Relaxed surfaces of CsMgP (P4/nmm)

Miller indices refer to the conventional cell with roughly a = 4.6 Å, c = 8.4 Å. A slab's termination, or an adsorbate's site, needn't be the most stable one. Unless it was free, the lattice is the bulk crystal's, which may come from another functional.

A (001) slab (4 Cs, 4 Mg and 4 P atoms), relaxed in r2SCAN+rVV10:
12
Lattice="4.5033 0 0 0 4.5033 0 0 0 30.8185" pbc="T T F"
Cs 1.126 1.126 8.163
P 3.378 3.378 9.846
Mg 3.378 1.126 11.209
Mg 1.126 3.378 11.209
P 1.126 1.126 12.579
Cs 3.378 3.378 14.225
Cs 1.126 1.126 16.593
P 3.378 3.378 18.24
Mg 3.378 1.126 19.61
Mg 1.126 3.378 19.61
P 1.126 1.126 20.972
Cs 3.378 3.378 22.655

A (111) slab (10 Cs, 10 Mg and 10 P atoms), relaxed in r2SCAN+rVV10:
30
Lattice="6.3687 0 0 3.1843 8.9862 0 0 0 30.2979" pbc="T T F"
Cs 3.184 1.177 7.765
P 3.184 8.85 8.466
Cs 6.369 3.449 9.385
Mg 4.592 7.085 9.46
Mg 8.145 7.085 9.46
P 3.184 5.028 10.172
P 6.369 7.487 11.2
Cs 6.369 0.19 11.983
Mg 4.77 5.609 12.189
Mg 7.968 5.609 12.189
Cs 3.184 2.253 12.395
P 6.369 3.783 13.161
P 3.184 6.329 14.176
Cs 6.369 7.869 14.672
Mg 1.599 4.473 15.149
Mg 4.769 4.473 15.149
Cs 6.369 1.076 15.626
P 3.184 2.616 16.122
P 6.369 5.162 17.137
Cs 3.184 6.692 17.903
Mg 1.599 3.336 18.109
Mg 4.77 3.336 18.109
Cs 6.369 8.755 18.315
P 6.369 1.458 19.097
P 3.184 3.918 20.126
Mg 1.777 1.86 20.838
Mg 4.592 1.86 20.838
Cs 6.369 5.496 20.913
P 3.184 0.095 21.832
Cs 3.184 7.768 22.533

A (111) slab (14 Cs, 14 Mg and 14 P atoms), relaxed in r2SCAN+rVV10:
42
Lattice="6.3687 0 0 3.1843 8.9862 0 0 0 36.2533" pbc="T T F"
Cs 3.184 1.188 7.758
P 3.184 8.869 8.479
Cs 6.369 3.459 9.367
Mg 4.592 7.1 9.47
Mg 8.145 7.1 9.47
P 3.184 5.036 10.162
P 6.369 7.489 11.216
Cs 6.369 0.182 12.004
Mg 4.774 5.605 12.182
Mg 7.964 5.605 12.182
Cs 3.184 2.242 12.369
P 6.369 3.765 13.142
P 3.184 6.309 14.16
Cs 6.369 7.876 14.738
Mg 1.596 4.451 15.129
Mg 4.772 4.451 15.129
Cs 6.369 1.097 15.641
P 3.184 2.612 16.143
P 6.369 5.172 17.101
Cs 3.184 6.725 17.695
Mg 1.599 3.344 18.127
Mg 4.77 3.344 18.127
Cs 6.369 8.95 18.558
P 6.369 1.516 19.152
P 3.184 4.077 20.11
Cs 6.369 5.591 20.612
Mg 1.596 2.237 21.125
Mg 4.772 2.237 21.125
Cs 3.184 7.798 21.515
P 3.184 0.38 22.093
P 6.369 2.923 23.111
Cs 3.184 4.446 23.885
Mg 1.595 1.083 24.071
Mg 4.774 1.083 24.071
Cs 6.369 6.507 24.249
P 3.184 8.185 25.037
P 3.184 1.653 26.091
Mg 4.961 8.575 26.784
Mg 7.777 8.575 26.784
Cs 6.369 3.229 26.886
P 6.369 6.806 27.774
Cs 3.184 5.5 28.495

A (101) slab (8 Cs, 8 Mg and 8 P atoms), relaxed in r2SCAN+rVV10:
24
Lattice="4.5033 0 0 0 9.5337 0 0 0 31.3908" pbc="T T F"
Cs 1.126 2.139 8.074
Mg 1.126 7.914 8.981
P 3.378 9.135 9.282
P 1.126 5.621 10.083
Mg 3.378 6.789 10.672
Cs 3.378 3.145 11.287
Cs 1.126 9.519 12.199
Mg 1.126 5.801 12.707
P 3.378 7.005 13.346
P 1.126 3.532 14.058
Mg 3.378 4.744 14.697
Cs 3.378 1.032 15.286
Cs 1.126 7.4 16.104
Mg 1.126 3.688 16.693
P 3.378 4.9 17.332
P 1.126 1.426 18.045
Mg 3.378 2.63 18.684
Cs 3.378 8.446 19.191
Cs 1.126 5.287 20.103
Mg 1.126 1.643 20.719
P 3.378 2.81 21.308
P 1.126 8.83 22.109
Mg 3.378 0.518 22.41
Cs 3.378 6.292 23.317

A (100) slab (8 Cs, 8 Mg and 8 P atoms), relaxed in r2SCAN+rVV10:
24
Lattice="4.5033 0 0 0 8.4031 0 0 0 32.1417" pbc="T T F"
Cs 3.378 2.962 7.906
P 3.378 6.798 8.328
Mg 1.126 7.866 8.406
P 1.126 1.307 10.319
Mg 3.378 8.317 10.424
Cs 1.126 5.184 10.579
Cs 3.378 2.931 12.681
P 3.378 7.028 12.732
Mg 1.126 8.372 12.672
P 1.126 1.366 14.924
Cs 1.126 5.376 14.948
Mg 3.378 8.395 14.955
Mg 1.126 0.008 17.187
Cs 3.378 3.027 17.193
P 3.378 7.037 17.218
P 1.126 1.375 19.41
Mg 3.378 0.031 19.47
Cs 1.126 5.472 19.46
Cs 3.378 3.219 21.563
Mg 1.126 0.086 21.718
P 3.378 7.096 21.823
Mg 3.378 0.537 23.735
P 1.126 1.605 23.813
Cs 1.126 5.441 24.236

A (211) slab (18 Cs, 18 Mg and 18 P atoms), relaxed in r2SCAN+rVV10:
54
Lattice="9.5337 0 0 4.2544 9.1269 0 0 0 34.3473" pbc="T T F"
Cs 2.091 1.064 8.307
P 4.348 7.424 8.567
Cs 7.64 5.996 8.776
Mg 11.75 6.28 9.1
Mg 12.577 8.875 10.032
P 11.377 4.058 10.221
P 10.165 8.049 10.401
Cs 5.337 2.417 10.776
Mg 9.337 3.03 11.14
Mg 10.184 5.842 11.771
Cs 4.482 6.104 11.771
P 9.194 0.76 12.185
P 7.846 4.682 12.381
Cs 7.443 8.274 12.742
Mg 11.154 8.681 12.773
Cs 2.272 2.901 13.6
Mg 7.895 2.426 13.759
P 11.288 6.419 14.104
P 5.651 1.247 14.372
Mg 9.008 5.269 14.698
Cs 5.326 4.751 15.105
Cs 4.293 8.573 15.418
Mg 10.048 8.088 15.694
P 9.123 2.979 16.011
P 7.791 6.924 16.356
Mg 6.867 1.78 16.679
Cs 3.16 1.287 16.976
Cs 11.653 5.141 17.371
Mg 7.946 4.647 17.668
P 11.277 8.63 17.991
P 5.69 3.449 18.337
Mg 9.019 7.466 18.653
Cs 5.241 6.981 18.929
Cs 9.487 1.676 19.243
Mg 5.805 1.158 19.65
P 9.162 5.181 19.975
P 3.525 0.008 20.244
Mg 6.918 4.001 20.589
Cs 3.007 3.526 20.747
Mg 7.914 6.873 21.574
Cs 11.625 7.28 21.605
P 6.967 1.746 21.966
P 5.619 5.667 22.162
Cs 0.797 0.323 22.577
Mg 4.629 0.585 22.576
Mg 5.476 3.397 23.207
Cs 9.476 4.011 23.572
P 8.902 7.506 23.946
P 3.436 2.37 24.126
Mg 6.49 6.679 24.315
Mg 3.063 0.147 25.247
Cs 7.173 0.431 25.571
P 5.186 8.13 25.78
Cs 3.188 5.363 26.04

A (112) slab (10 Cs, 10 Mg and 10 P atoms), relaxed in r2SCAN+rVV10:
30
Lattice="6.3687 0 0 0 10.5438 0 0 0 27.639" pbc="T T F"
Cs 0 1.675 8.087
P 3.184 6.917 8.503
Cs 0 8.227 8.513
Mg 1.785 4.972 9.069
Mg 4.584 4.972 9.069
P 3.184 2.832 9.253
Cs 3.184 10.024 10.546
P 0 4.935 10.856
Mg 1.605 2.854 11.342
Mg 4.764 2.854 11.342
P 0 0.833 11.706
Cs 3.184 6.33 12.004
Cs 0 8.146 13.111
P 3.184 2.993 13.432
Mg 1.605 0.927 13.819
Mg 4.763 0.927 13.819
P 3.184 9.404 14.207
Cs 0 4.252 14.528
Cs 3.184 6.068 15.635
P 0 1.02 15.933
Mg 1.605 9.543 16.297
Mg 4.764 9.543 16.297
P 0 7.462 16.783
Cs 3.184 2.373 17.093
P 3.184 9.565 18.386
Mg 1.785 7.425 18.57
Mg 4.584 7.425 18.57
Cs 0 4.17 19.126
P 3.184 5.481 19.136
Cs 0 0.178 19.552

A (311) slab (24 Cs, 24 Mg and 24 P atoms), relaxed in r2SCAN+rVV10:
72
Lattice="9.5337 0 0 -3.1521 12.7309 0 0 0 34.1751" pbc="T T F"
Cs 0.303 8.824 8.511
P 6.533 10.259 8.567
Cs 2.094 0.313 8.733
Mg 4.429 8.985 8.909
P 4.104 6.651 9.756
Cs 7.46 5.032 9.858
Mg 5.183 11.468 10.195
Mg 2.036 5.431 10.334
P 2.792 10.572 10.447
P 1.796 3.041 11.051
Cs 5.303 1.226 11.406
Mg 2.833 8.155 11.454
Cs 6.644 8.501 11.546
Mg -0.227 1.84 11.801
P 0.49 6.923 11.831
P 6.048 12.166 12.483
Cs 4.415 4.96 12.818
Cs 0.073 10.427 12.774
Mg 0.566 4.528 12.859
Mg 3.76 10.842 12.878
P 7.788 3.262 13.286
P 3.899 8.413 13.87
Cs 2.266 1.311 14.186
Mg 1.617 7.182 14.244
Mg 7.885 0.805 14.295
Cs 7.474 6.602 14.56
P 2.497 12.278 14.715
P 1.729 4.719 15.219
Cs 6.428 10.343 15.478
Mg -0.516 3.449 15.668
Mg 2.649 9.816 15.679
Cs 5.309 2.924 15.928
P 0.388 8.563 16.137
P 9.119 1.008 16.606
Cs 4.254 6.657 16.889
Mg 0.554 6.121 17.096
Mg 3.701 12.455 17.079
Cs 0 11.919 17.286
P 7.821 4.838 17.569
P 3.867 10.013 18.038
Cs 2.097 2.921 18.247
Mg 7.923 2.397 18.508
Mg 1.606 8.76 18.496
Cs 7.36 8.234 18.697
P 5.677 1.126 18.957
P 1.758 6.298 19.46
Cs 6.314 11.974 19.615
Mg -0.479 5.04 19.88
Mg 2.637 11.394 19.931
Cs 5.141 4.534 19.989
P 0.356 10.163 20.305
P -0.382 2.583 20.889
Mg 6.84 1.317 21.316
Mg 0.494 7.734 21.297
Cs 2.991 0.885 21.357
Cs 4.181 8.149 21.401
P 7.74 6.41 21.692
P 3.765 11.653 22.344
Mg 7.633 4.005 22.374
Cs -2.39 10.075 22.629
Mg 1.422 10.421 22.721
Cs 2.104 4.619 22.769
P 5.611 2.804 23.124
P 1.462 8.004 23.728
Mg 5.371 0.414 23.841
Mg -0.928 7.108 23.98
Cs -0.053 0.813 24.317
P 0.151 11.925 24.419
Mg -0.174 9.591 25.267
Cs 5.313 5.532 25.442
P 7.255 8.317 25.608
Cs 3.952 9.753 25.664

A (223) slab (16 Cs, 16 Mg and 16 P atoms), relaxed in r2SCAN+rVV10 with the first 20 atoms held:
48
Lattice="6.3687 0 0 3.1843 19.3315 0 0 0 27.484" pbc="T T F"
Mg 4.777 14.611 11.666
Mg 7.961 14.611 11.666
Cs 3.184 18.021 11.773
P 6.369 6.136 12.343
P 6.369 12.633 12.373
Cs 3.184 0.748 12.943
Mg 1.592 4.158 13.05
Mg 4.777 4.158 13.05
Cs 3.184 7.568 13.157
P 3.184 15.014 13.727
P 6.369 2.181 13.757
Cs 6.369 9.627 14.327
Mg 4.777 13.037 14.434
Mg 7.961 13.037 14.434
Cs 6.369 16.447 14.541
P 3.184 4.562 15.111
P 3.184 11.06 15.141
Cs 3.184 18.506 15.711
Mg 1.592 2.585 15.818
Mg 4.777 2.585 15.818
Cs 3.184 0.355 7.803
P 3.184 18.266 8.278
Cs 6.369 12.958 8.626
Mg 4.594 16.409 9.086
Mg 8.143 16.409 9.086
P 3.184 14.313 9.607
P 3.184 7.679 9.663
Cs 6.369 9.037 9.694
Cs 6.369 2.258 9.993
Mg 1.764 5.836 10.491
Mg 4.604 5.836 10.491
P 6.369 16.577 10.881
P 3.184 3.749 10.999
Cs 3.184 11.142 11.39
Cs 6.369 6.053 16.094
P 6.369 13.447 16.485
P 3.184 0.618 16.603
Mg 4.949 11.359 16.993
Mg 7.789 11.359 16.993
Cs 3.184 14.937 17.491
Cs 3.184 8.158 17.79
P 6.369 9.516 17.821
P 6.369 2.883 17.877
Mg 1.41 0.786 18.398
Mg 4.959 0.786 18.398
Cs 3.184 4.237 18.858
P 3.184 18.26 19.206
Cs 6.369 16.841 19.681
